Relaxed structures: CsMgAs

In CsMgAs, every Mg atom was replaced by Ca, Zn or Sr. Each began in the structure of CsMgAs, and the atoms and the lattice relaxed within its symmetry.

CsMgAs (P4/nmm), relaxed in PBEsol (Quantum ESPRESSO):
{"group": "P4/nmm", "origin": 2, "cell": {"a": 4.606, "c": 8.487}, "sites": [["As", "2c", 0.25, 0.25, 0.1722], ["Cs", "2c", 0.25, 0.25, 0.645], ["Mg", "2a", 0.25, 0.75, 0]]}

CsMgAs (P4/nmm), relaxed in optB88-vdW (VASP):
{"group": "P4/nmm", "origin": 2, "cell": {"a": 4.637, "c": 8.583}, "sites": [["As", "2c", 0.25, 0.25, 0.1705], ["Cs", "2c", 0.25, 0.25, 0.6414], ["Mg", "2a", 0.25, 0.75, 0]]}

CsMgAs (P4/nmm), relaxed in BEEF-vdW (VASP):
{"group": "P4/nmm", "origin": 2, "cell": {"a": 4.677, "c": 9.005}, "sites": [["As", "2c", 0.25, 0.25, 0.1638], ["Cs", "2c", 0.25, 0.25, 0.654], ["Mg", "2a", 0.25, 0.75, 0]]}

CsMgAs (P4/nmm), relaxed in rSCAN (GPAW):
{"group": "P4/nmm", "origin": 2, "cell": {"a": 4.639, "c": 8.687}, "sites": [["As", "2c", 0.25, 0.25, 0.1658], ["Cs", "2c", 0.25, 0.25, 0.6451], ["Mg", "2a", 0.25, 0.75, 0]]}

CsCaAs (P4/nmm), relaxed in optB88-vdW (VASP):
{"group": "P4/nmm", "origin": 2, "cell": {"a": 5.145, "c": 8.254}, "sites": [["As", "2c", 0.25, 0.25, 0.179], ["Ca", "2a", 0.25, 0.75, 0], ["Cs", "2c", 0.25, 0.25, 0.6275]]}

CsCaAs (P4/nmm), relaxed in BEEF-vdW (VASP):
{"group": "P4/nmm", "origin": 2, "cell": {"a": 5.233, "c": 8.473}, "sites": [["As", "2c", 0.25, 0.25, 0.1754], ["Ca", "2a", 0.25, 0.75, 0], ["Cs", "2c", 0.25, 0.25, 0.6303]]}

CsCaAs (P4/nmm), relaxed in rSCAN (GPAW):
{"group": "P4/nmm", "origin": 2, "cell": {"a": 5.19, "c": 8.305}, "sites": [["As", "2c", 0.25, 0.25, 0.1756], ["Ca", "2a", 0.25, 0.75, 0], ["Cs", "2c", 0.25, 0.25, 0.6273]]}

CsZnAs (P4/nmm), relaxed in PBEsol (Quantum ESPRESSO) (doubtful: two programs disagree under PBEsol):
{"group": "P4/nmm", "origin": 2, "cell": {"a": 4.378, "c": 8.528}, "sites": [["As", "2c", 0.25, 0.25, 0.1639], ["Cs", "2c", 0.25, 0.25, 0.6574], ["Zn", "2a", 0.25, 0.75, 0]]}

CsZnAs (P4/nmm), relaxed in optB88-vdW (VASP):
{"group": "P4/nmm", "origin": 2, "cell": {"a": 4.486, "c": 8.543}, "sites": [["As", "2c", 0.25, 0.25, 0.1657], ["Cs", "2c", 0.25, 0.25, 0.6535], ["Zn", "2a", 0.25, 0.75, 0]]}

CsZnAs (P4/nmm), relaxed in BEEF-vdW (VASP):
{"group": "P4/nmm", "origin": 2, "cell": {"a": 4.539, "c": 9.012}, "sites": [["As", "2c", 0.25, 0.25, 0.1573], ["Cs", "2c", 0.25, 0.25, 0.6671], ["Zn", "2a", 0.25, 0.75, 0]]}

CsZnAs (P4/nmm), relaxed in rSCAN (GPAW):
{"group": "P4/nmm", "origin": 2, "cell": {"a": 4.399, "c": 8.897}, "sites": [["As", "2c", 0.25, 0.25, 0.1575], ["Cs", "2c", 0.25, 0.25, 0.6586], ["Zn", "2a", 0.25, 0.75, 0]]}

CsSrAs (P4/nmm), relaxed in optB88-vdW (VASP):
{"group": "P4/nmm", "origin": 2, "cell": {"a": 5.425, "c": 8.296}, "sites": [["As", "2c", 0.25, 0.25, 0.1885], ["Cs", "2c", 0.25, 0.25, 0.6223], ["Sr", "2a", 0.25, 0.75, 0]]}

CsSrAs (P4/nmm), relaxed in BEEF-vdW (VASP):
{"group": "P4/nmm", "origin": 2, "cell": {"a": 5.53, "c": 8.479}, "sites": [["As", "2c", 0.25, 0.25, 0.1831], ["Cs", "2c", 0.25, 0.25, 0.6208], ["Sr", "2a", 0.25, 0.75, 0]]}

CsSrAs (P4/nmm), relaxed in rSCAN (GPAW):
{"group": "P4/nmm", "origin": 2, "cell": {"a": 5.484, "c": 8.323}, "sites": [["As", "2c", 0.25, 0.25, 0.1831], ["Cs", "2c", 0.25, 0.25, 0.6203], ["Sr", "2a", 0.25, 0.75, 0]]}
